Relaxed structures: C2/m CuAl(11-2) on Fd-3m La2Zr2O7(110)

3 cells of CuAl(11-2) on 2 of La2Zr2O7(110), with [021] along [001]; the film is strained by +3.1% and −1.2% in the plane and −0.5% along its normal. The learned potential PET-MAD placed the film on the substrate, for up to three pairs of terminations. DFT then relaxed up to 6 Å on each side of the interface, with the rest of the substrate held and the rest of the film rigid, and the same atoms of each slab alone.

The strained slab of C2/m CuAl(11-2) alone (75 Al and 75 Cu atoms), relaxed in r2SCAN+rVV10:
150
Lattice="0 10.7837 0 -15.2505 0 0 0 0 25.6" pbc="T T F"
Cu -9.487 3.213 7.16
Cu -4.402 6.806 7.16
Cu -14.57 10.402 7.16
Al -7.131 3.139 7.398
Al -2.047 6.734 7.398
Al -12.215 10.328 7.398
Al -8.662 0.93 7.485
Al -0.893 1.433 7.525
Al -3.577 4.524 7.485
Al -11.059 5.031 7.524
Al -13.745 8.119 7.486
Al -5.977 8.62 7.527
Cu -6.116 0.683 7.556
Cu -1.031 4.276 7.556
Cu -11.2 7.871 7.556
Cu -13.572 1.743 7.812
Cu -8.487 5.337 7.812
Cu -3.405 8.932 7.812
Al -3.59 0.642 7.873
Al -13.756 4.237 7.873
Al -8.675 7.832 7.873
Al -11.138 1.932 8.248
Al -6.053 5.525 8.248
Al -0.972 9.122 8.248
Cu -5.009 2.737 8.374
Cu -15.176 6.33 8.375
Cu -10.093 9.926 8.374
Cu -2.544 2.73 8.828
Cu -12.711 6.324 8.828
Cu -7.628 9.919 8.827
Cu -0.098 2.821 9.464
Cu -10.265 6.415 9.464
Cu -5.182 10.01 9.463
Al -14.43 0.208 9.587
Al -9.347 3.803 9.587
Al -4.262 7.397 9.587
Al -6.663 1.286 9.856
Al -1.579 4.881 9.856
Al -11.746 8.476 9.856
Cu -11.911 0.234 9.962
Cu -6.827 3.829 9.962
Cu -1.743 7.423 9.962
Al -13.072 2.597 10.129
Al -7.988 6.192 10.129
Al -2.905 9.786 10.129
Cu -4.028 1.348 10.332
Cu -14.195 4.943 10.332
Cu -9.112 8.537 10.332
Al -9.321 0.312 10.407
Al -4.237 3.907 10.407
Al -14.404 7.502 10.407
Al -1.5 1.367 10.788
Al -11.667 4.962 10.788
Al -6.583 8.556 10.788
Cu -10.811 2.383 10.87
Cu -5.728 5.978 10.87
Cu -0.644 9.572 10.87
Cu -8.314 2.362 11.427
Cu -3.231 5.956 11.428
Cu -13.398 9.551 11.427
Cu -5.847 2.385 11.941
Cu -0.763 5.98 11.941
Cu -10.93 9.574 11.941
Al -15.161 3.419 11.997
Al -10.077 7.013 11.997
Al -4.994 10.608 11.997
Al -12.429 0.853 12.373
Al -7.345 4.447 12.373
Al -2.262 8.042 12.373
Cu -12.568 3.412 12.496
Cu -7.484 7.007 12.496
Cu -2.401 10.601 12.496
Al -3.572 2.184 12.65
Al -13.739 5.779 12.65
Al -8.655 9.373 12.65
Cu -9.831 0.956 12.801
Cu -4.747 4.551 12.801
Cu -14.914 8.145 12.801
Al -9.967 3.516 12.926
Al -4.884 7.11 12.926
Al -15.051 10.705 12.926
Al -7.27 0.966 13.308
Cu -1.312 1.988 13.349
Al -2.187 4.561 13.308
Cu -11.479 5.582 13.349
Al -12.354 8.155 13.308
Cu -6.395 9.177 13.349
Cu -14.079 2.001 13.875
Cu -8.995 5.596 13.875
Cu -3.912 9.191 13.875
Cu -11.583 1.995 14.409
Cu -6.5 5.589 14.409
Cu -1.416 9.184 14.409
Al -5.645 2.988 14.478
Al -0.561 6.582 14.478
Al -10.728 10.177 14.478
Al -2.926 0.466 14.886
Al -13.093 4.061 14.886
Al -8.009 7.655 14.886
Cu -3.102 3.036 14.983
Cu -13.269 6.63 14.983
Cu -8.185 10.225 14.983
Al -9.352 1.728 15.191
Al -4.268 5.322 15.191
Al -14.435 8.917 15.191
Cu -0.3 0.552 15.276
Cu -10.467 4.147 15.276
Cu -5.383 7.741 15.276
Al -0.464 3.116 15.417
Al -10.631 6.711 15.417
Al -5.548 10.305 15.417
Al -13.02 0.527 15.715
Al -7.936 4.122 15.715
Al -2.853 7.717 15.715
Cu -7.051 1.586 15.816
Cu -1.967 5.181 15.816
Cu -12.134 8.775 15.816
Cu -4.597 1.687 16.447
Cu -14.764 5.281 16.447
Cu -9.681 8.876 16.447
Cu -2.102 1.608 16.911
Al -11.435 2.658 16.934
Cu -12.269 5.202 16.911
Al -6.351 6.252 16.934
Cu -7.185 8.797 16.911
Al -1.268 9.847 16.934
Al -8.47 0.114 17.499
Cu -8.924 2.669 17.453
Al -3.387 3.708 17.499
Cu -3.841 6.264 17.453
Al -13.554 7.303 17.499
Cu -14.008 9.858 17.453
Cu -6.028 0.07 17.755
Al -15.181 1.279 17.801
Cu -0.944 3.664 17.755
Al -10.098 4.873 17.801
Cu -11.111 7.259 17.755
Al -5.014 8.468 17.801
Al -13.769 3.51 17.872
Al -8.685 7.105 17.872
Al -3.602 10.699 17.872
Al -6.426 2.556 18.042
Al -1.343 6.15 18.042
Al -11.51 9.745 18.042
Cu -12.836 1.137 18.162
Cu -7.753 4.731 18.162
Cu -2.669 8.326 18.162
Cu -10.436 1.05 18.45
Cu -5.353 4.645 18.45
Cu -0.269 8.239 18.45

The interface (75 Al, 75 Cu, 40 La, 140 O and 40 Zr atoms), relaxed in r2SCAN+rVV10:
370
Lattice="0 10.7837 0 -15.2505 0 0 0 0 46.08" pbc="T T F"
O -13.551 8.136 6.912
O -9.325 8.134 6.918
O -5.926 8.136 6.912
O -1.7 8.134 6.918
La -11.441 9.623 7.141
La -3.816 9.623 7.141
Zr -7.626 9.255 7.238
Zr 0 9.255 7.238
O -13.758 0.008 7.465
O -9.119 0.007 7.464
O -6.133 0.008 7.465
O -1.494 0.007 7.464
O -11.437 0.68 8.786
O -3.811 0.68 8.786
La -13.323 6.744 8.918
La -9.553 6.744 8.913
La -5.698 6.744 8.918
La -1.928 6.744 8.913
O -7.625 2.134 9.007
O 0 2.134 9.007
O -11.438 5.228 8.996
O -3.812 5.228 8.996
O -11.441 8.34 8.952
O -3.816 8.34 8.952
Zr -13.441 1.202 9.081
Zr -9.435 1.199 9.081
Zr -5.816 1.202 9.081
Zr -1.81 1.199 9.081
O -7.625 5.549 9.065
O 0 5.549 9.065
O -15.248 8.571 9.071
O -7.623 8.571 9.071
O -12.997 2.711 10.458
O -9.882 2.712 10.453
O -5.372 2.711 10.458
O -2.257 2.712 10.453
O -13.654 10.747 10.604
O -9.223 10.748 10.605
O -6.028 10.747 10.604
O -1.598 10.748 10.605
Zr -11.439 4.118 10.764
La -7.627 4.053 10.758
Zr -3.814 4.118 10.764
La -0.002 4.053 10.758
La -11.439 9.314 10.994
La -3.813 9.314 10.994
Zr -7.625 9.361 10.984
Zr 0 9.361 10.984
O -13.654 8.108 11.246
O -9.223 8.105 11.241
O -6.028 8.108 11.246
O -1.598 8.105 11.241
O -13.009 5.39 11.268
O -9.87 5.387 11.273
O -5.384 5.39 11.268
O -2.245 5.387 11.273
O -11.438 0 12.803
O -3.813 0 12.803
La -13.344 1.348 12.803
La -9.532 1.348 12.803
La -5.719 1.348 12.803
La -1.906 1.348 12.803
O -7.625 2.696 12.803
O 0 2.696 12.803
O -11.438 3.158 12.803
O -3.813 3.158 12.803
O -7.625 5.854 12.803
O 0 5.854 12.803
Zr -13.344 6.74 12.803
Zr -9.532 6.74 12.803
Zr -5.719 6.74 12.803
Zr -1.906 6.74 12.803
O -11.438 7.626 12.803
O -3.813 7.626 12.803
O -7.625 10.322 12.803
O 0 10.322 12.803
O -13.017 5.392 14.383
O -9.858 5.392 14.383
O -5.392 5.392 14.383
O -2.233 5.392 14.383
O -13.671 8.088 14.383
O -9.205 8.088 14.383
O -6.046 8.088 14.383
O -1.579 8.088 14.383
Zr -11.438 4.044 14.71
La -7.625 4.044 14.71
Zr -3.813 4.044 14.71
La 0 4.044 14.71
La -11.438 9.436 14.71
Zr -7.625 9.436 14.71
La -3.813 9.436 14.71
Zr 0 9.436 14.71
O -13.671 0 15.037
O -9.205 0 15.037
O -6.046 0 15.037
O -1.579 0 15.037
O -13.017 2.696 15.037
O -9.858 2.696 15.037
O -5.392 2.696 15.037
O -2.233 2.696 15.037
O -11.438 0.462 16.616
O -3.813 0.462 16.616
Zr -13.344 1.348 16.616
Zr -9.532 1.348 16.616
Zr -5.719 1.348 16.616
Zr -1.906 1.348 16.616
O -7.625 2.234 16.616
O 0 2.234 16.616
O -11.438 4.93 16.616
O -3.813 4.93 16.616
O -7.625 5.392 16.616
O 0 5.392 16.616
La -13.344 6.74 16.616
La -9.532 6.74 16.616
La -5.719 6.74 16.616
La -1.906 6.74 16.616
O -11.438 8.088 16.616
O -3.813 8.088 16.616
O -7.625 8.55 16.616
O 0 8.55 16.616
O -13.671 0 18.195
O -9.205 0 18.195
O -6.046 0 18.195
O -1.579 0 18.195
O -13.017 2.696 18.195
O -9.858 2.696 18.195
O -5.392 2.696 18.195
O -2.233 2.696 18.195
Zr -11.438 4.044 18.522
La -7.625 4.044 18.522
Zr -3.813 4.044 18.522
La 0 4.044 18.522
La -11.438 9.436 18.522
Zr -7.625 9.436 18.522
La -3.813 9.436 18.522
Zr 0 9.436 18.522
O -13.017 5.392 18.849
O -9.858 5.392 18.849
O -5.392 5.392 18.849
O -2.233 5.392 18.849
O -13.671 8.088 18.849
O -9.205 8.088 18.849
O -6.046 8.088 18.849
O -1.579 8.088 18.849
O -11.438 0 20.429
O -3.813 0 20.429
La -13.344 1.348 20.429
La -9.532 1.348 20.429
La -5.719 1.348 20.429
La -1.906 1.348 20.429
O -7.625 2.696 20.429
O 0 2.696 20.429
O -11.438 3.158 20.429
O -3.813 3.158 20.429
O -7.625 5.854 20.429
O 0 5.854 20.429
Zr -13.344 6.74 20.429
Zr -9.532 6.74 20.429
Zr -5.719 6.74 20.429
Zr -1.906 6.74 20.429
O -11.438 7.626 20.429
O -3.813 7.626 20.429
O -7.625 10.322 20.429
O 0 10.322 20.429
O -6.07 8.122 21.942
O -12.99 5.392 21.974
O -9.864 5.388 21.989
O -5.389 5.402 21.989
O -2.252 5.396 21.959
O -13.643 8.125 21.976
O -9.214 8.088 22.015
O -1.581 8.1 21.998
La -3.847 9.313 22.238
La -11.429 9.29 22.272
Zr -15.238 9.376 22.294
Zr -7.638 9.362 22.319
La -7.659 4.045 22.435
La -15.224 4.096 22.434
Zr -3.82 4.104 22.422
Zr -11.422 4.12 22.465
O -9.281 10.753 22.636
O -6.025 10.769 22.634
O -1.608 10.773 22.647
O -9.872 2.694 22.743
O -5.42 2.718 22.704
O -2.222 2.738 22.687
O -13.636 0.004 22.767
O -13.011 2.728 22.783
Zr -5.804 1.278 24.105
Zr -1.835 1.304 24.105
O -15.225 5.578 24.138
Zr -9.465 1.218 24.169
Zr -13.44 1.359 24.196
O -0.012 2.219 24.235
O -3.795 5.106 24.213
O -7.648 5.463 24.171
La -1.962 6.689 24.181
O -3.935 8.187 24.176
O -7.546 8.51 24.229
O -15.179 8.655 24.169
O -7.647 2.106 24.267
O -11.433 5.156 24.27
La -5.693 6.605 24.31
La -9.545 6.674 24.324
O -11.359 8.312 24.33
O -3.817 0.776 24.395
La -13.301 6.748 24.388
O -11.469 0.878 24.632
O -9.158 10.5 25.545
O -6.112 10.643 25.614
O -1.489 0.154 25.757
O -1.816 8.284 25.913
Zr -0.074 9.441 26.02
La -3.766 9.661 25.997
O -13.812 0.352 26.148
O -13.482 8.41 26.14
Zr -7.609 9.258 26.114
La -11.485 9.749 26.197
O -9.05 7.783 26.475
O -5.896 7.843 26.527
Cu -11.462 4.417 27.288
Cu -6.293 0.761 27.376
Cu -1.464 7.776 27.676
Al -14.099 0.825 27.919
Cu -8.982 4.239 27.914
Cu -14.04 7.748 27.898
Al -5.67 6.978 28.092
Al -9.23 7.639 28.234
Cu -1.386 0.636 28.32
Cu -6.572 4.21 28.287
Cu -3.902 0.606 28.353
Al -7.986 2.101 28.499
Al -13.13 5.608 28.574
Cu -11.663 7.653 28.611
Al -0.384 2.954 28.662
Cu -13.192 3.103 28.673
Al -4.265 4.555 28.79
Cu -8.166 10.346 28.773
Cu -3.191 6.757 28.901
Al -2.85 9.383 29.011
Cu -5.371 2.26 29.101
Al -10.73 3.011 29.115
Cu -0.228 9.401 29.089
Cu -10.457 5.659 29.177
Al -10.51 9.748 29.326
Al -5.751 10.203 29.267
Al -0.4 6.652 29.351
Cu -12.194 0.933 29.57
Al -2.765 2.241 29.617
Al -7.866 5.712 29.61
Al -13.095 9.292 29.647
Cu -1.978 4.665 29.666
Cu -7.204 8.179 29.669
Cu -9.634 1.078 30.201
Cu -4.675 8.172 30.23
Cu -14.717 4.574 30.275
Al -1.207 0.079 30.829
Cu -7.183 1.084 30.764
Al -6.361 3.614 30.83
Cu -12.274 4.589 30.754
Cu -2.111 8.124 30.872
Al -11.422 7.116 30.976
Al -13.716 2.462 31.088
Al -3.634 6.136 31.231
Al -8.571 9.787 31.234
Al -4.864 1.223 31.337
Cu -3.813 3.623 31.323
Cu -8.903 7.195 31.317
Cu -13.977 10.777 31.349
Al -9.969 4.768 31.411
Al -15.086 8.464 31.458
Cu -11.141 2.46 31.614
Al -1.185 3.489 31.733
Cu -0.971 6.038 31.671
Cu -6.038 9.675 31.67
Al -6.307 7.105 31.756
Al -11.416 10.735 31.755
Al -13.688 6.036 32.137
Al -3.496 9.658 32.112
Cu -2.659 1.452 32.206
Al -8.597 2.437 32.162
Cu -7.744 5.035 32.192
Cu -12.843 8.618 32.227
Cu -0.171 1.46 32.732
Cu -5.279 5.047 32.746
Cu -10.341 8.674 32.714
Al -6.996 0.426 33.329
Cu -12.952 1.45 33.29
Al -12.079 4.02 33.329
Cu -2.785 5.045 33.29
Al -1.912 7.615 33.329
Cu -7.868 8.639 33.29
Al -4.298 2.975 33.708
Al -9.382 6.57 33.708
Al -14.465 10.165 33.708
Cu -4.438 0.416 33.831
Cu -9.521 4.011 33.831
Cu -14.605 7.605 33.831
Al -10.692 1.644 33.985
Al -0.525 5.239 33.985
Al -5.608 8.833 33.985
Cu -1.701 2.872 34.136
Cu -6.784 6.467 34.136
Cu -11.868 10.061 34.136
Al -1.837 0.313 34.261
Al -6.921 3.907 34.261
Al -12.004 7.502 34.261
Al -14.358 2.869 34.628
Al -4.191 6.463 34.628
Al -9.275 10.058 34.628
Cu -8.419 1.846 34.678
Cu -13.502 5.44 34.678
Cu -3.335 9.035 34.678
Cu -5.946 1.826 35.165
Cu -11.029 5.421 35.165
Cu -0.862 9.015 35.165
Al -12.801 0.815 35.832
Cu -3.428 1.852 35.761
Al -2.634 4.41 35.832
Cu -8.512 5.447 35.761
Al -7.718 8.004 35.832
Cu -13.595 9.041 35.761
Al -10.015 3.384 36.229
Al -15.098 6.978 36.229
Al -4.931 10.573 36.229
Cu -10.212 0.816 36.267
Cu -0.045 4.41 36.267
Cu -5.128 8.005 36.267
Al -1.131 2.003 36.45
Al -6.215 5.598 36.45
Al -11.298 9.192 36.45
Cu -7.437 3.297 36.638
Cu -12.52 6.892 36.638
Cu -2.353 10.486 36.638
Al -7.546 0.767 36.78
Al -12.629 4.361 36.78
Al -2.462 7.956 36.78
Cu -14.132 2.363 37.206
Cu -3.965 5.957 37.206
Cu -9.049 9.552 37.206
Al -5.104 2.695 37.348
Al -10.188 6.289 37.348
Al -0.021 9.884 37.348
Cu -11.712 2.142 37.772
Cu -1.545 5.736 37.772
Cu -6.628 9.331 37.772
Cu -9.242 2.177 38.249
Cu -14.326 5.771 38.249
Cu -4.159 9.366 38.249
Al -3.089 1.312 38.418
Al -8.173 4.907 38.418
Al -13.256 8.502 38.418
Al -10.648 0.054 38.731
Al -13.364 0.52 38.667
Cu -0.617 1.068 38.689
Al -0.48 3.648 38.731
Al -3.197 4.115 38.667
Cu -5.7 4.663 38.689
Al -5.564 7.243 38.731
Al -8.281 7.709 38.667
Cu -10.784 8.257 38.689
Al -5.587 0.422 39.016
Al -10.67 4.017 39.016
Al -0.503 7.612 39.016
Cu -8.082 0.195 39.109
Cu -13.165 3.79 39.109
Cu -2.998 7.384 39.109
Al -7.058 2.572 39.232
Al -12.142 6.166 39.232
Al -1.975 9.761 39.232

The strained slab of C2/m CuAl(11-2) alone (75 Al and 75 Cu atoms), relaxed in r2SCAN+rVV10:
150
Lattice="0 10.7837 0 -15.2505 0 0 0 0 25.6" pbc="T T F"
Cu -6.386 0.779 6.897
Cu -11.469 4.375 6.898
Cu -1.302 7.97 6.898
Cu -3.886 0.63 7.46
Cu -8.97 4.224 7.461
Cu -14.053 7.819 7.461
Cu -1.444 0.577 7.896
Cu -6.527 4.172 7.896
Cu -11.611 7.767 7.896
Al -8.019 2.106 8.046
Al -13.102 5.701 8.046
Al -2.936 9.295 8.046
Al -14.302 0.727 8.223
Al -0.464 2.956 8.152
Cu -13.226 3.123 8.227
Al -4.136 4.321 8.223
Al -5.547 6.55 8.153
Cu -3.059 6.717 8.227
Al -9.219 7.916 8.223
Al -10.631 10.145 8.152
Cu -8.142 10.312 8.227
Cu -5.343 2.145 8.627
Cu -10.426 5.74 8.627
Cu -0.259 9.335 8.627
Al -10.708 3.034 8.68
Al -0.541 6.629 8.68
Al -5.625 10.224 8.681
Al -2.823 2.083 9.133
Al -7.906 5.677 9.133
Al -12.989 9.272 9.133
Cu -12.134 1.018 9.175
Cu -1.967 4.612 9.175
Cu -7.051 8.207 9.175
Cu -9.627 1.043 9.687
Cu -14.71 4.638 9.687
Cu -4.543 8.232 9.687
Cu -7.176 1.027 10.226
Cu -12.26 4.621 10.226
Cu -2.093 8.216 10.226
Al -1.222 0 10.339
Al -6.306 3.594 10.339
Al -11.389 7.189 10.339
Al -13.74 2.53 10.619
Al -3.573 6.124 10.619
Al -8.656 9.719 10.619
Cu -13.942 0.005 10.797
Cu -3.775 3.6 10.798
Cu -8.859 7.195 10.798
Al -4.892 1.205 10.895
Al -9.976 4.799 10.895
Al -15.059 8.394 10.895
Cu -11.126 2.46 11.115
Cu -0.959 6.054 11.115
Cu -6.042 9.649 11.115
Al -1.145 3.484 11.212
Al -6.229 7.079 11.212
Al -11.312 10.674 11.212
Al -8.574 2.432 11.606
Al -13.658 6.026 11.606
Al -3.491 9.621 11.606
Cu -2.646 1.426 11.667
Cu -7.73 5.02 11.667
Cu -12.813 8.615 11.667
Cu -0.154 1.449 12.213
Cu -5.238 5.043 12.213
Cu -10.321 8.638 12.213
Cu -12.93 1.434 12.745
Cu -2.763 5.029 12.745
Cu -7.846 8.623 12.745
Al -6.973 0.41 12.785
Al -12.057 4.005 12.785
Al -1.89 7.599 12.785
Al -4.276 2.96 13.163
Al -9.36 6.554 13.163
Al -14.443 10.149 13.163
Cu -4.415 0.4 13.287
Cu -9.499 3.995 13.287
Cu -14.582 7.59 13.287
Al -10.67 1.629 13.441
Al -0.503 5.223 13.441
Al -5.586 8.818 13.441
Cu -1.678 2.857 13.592
Cu -6.762 6.451 13.592
Cu -11.845 10.046 13.592
Al -1.815 0.297 13.717
Al -6.898 3.892 13.717
Al -11.982 7.486 13.717
Cu -8.397 1.83 14.134
Al -14.336 2.853 14.084
Cu -13.48 5.425 14.134
Al -4.169 6.448 14.084
Cu -3.313 9.019 14.134
Al -9.252 10.042 14.084
Cu -5.923 1.81 14.621
Cu -11.007 5.405 14.621
Cu -0.84 9 14.621
Cu -3.406 1.837 15.217
Cu -8.489 5.431 15.217
Cu -13.573 9.026 15.217
Al -12.779 0.799 15.288
Al -2.612 4.394 15.288
Al -7.696 7.989 15.288
Cu -10.19 0.8 15.723
Al -9.992 3.368 15.685
Cu -0.023 4.395 15.723
Al -15.076 6.963 15.685
Cu -5.106 7.989 15.723
Al -4.909 10.557 15.685
Al -1.109 1.987 15.906
Al -6.193 5.582 15.906
Al -11.276 9.177 15.906
Cu -7.415 3.282 16.094
Cu -12.498 6.876 16.094
Cu -2.331 10.471 16.094
Al -7.524 0.751 16.236
Al -12.607 4.346 16.236
Al -2.44 7.94 16.236
Cu -14.11 2.347 16.661
Cu -3.943 5.942 16.661
Cu -9.027 9.536 16.661
Al -5.082 2.679 16.804
Al -10.165 6.274 16.804
Al -15.249 9.868 16.804
Cu -11.69 2.126 17.227
Cu -1.522 5.721 17.227
Cu -6.606 9.315 17.227
Cu -9.22 2.161 17.704
Cu -14.303 5.756 17.704
Cu -4.136 9.351 17.704
Al -3.067 1.297 17.873
Al -8.151 4.891 17.873
Al -13.234 8.486 17.873
Al -13.342 0.505 18.122
Cu -0.595 1.053 18.145
Al -3.175 4.099 18.122
Cu -5.678 4.647 18.145
Al -8.258 7.694 18.122
Cu -10.762 8.242 18.145
Al -10.625 0.038 18.186
Al -0.458 3.633 18.186
Al -5.542 7.227 18.186
Al -5.565 0.407 18.472
Al -10.648 4.001 18.472
Al -0.481 7.596 18.472
Cu -8.06 0.18 18.565
Cu -13.143 3.774 18.565
Cu -2.976 7.369 18.565
Al -7.036 2.556 18.688
Al -12.12 6.151 18.688
Al -1.952 9.745 18.688
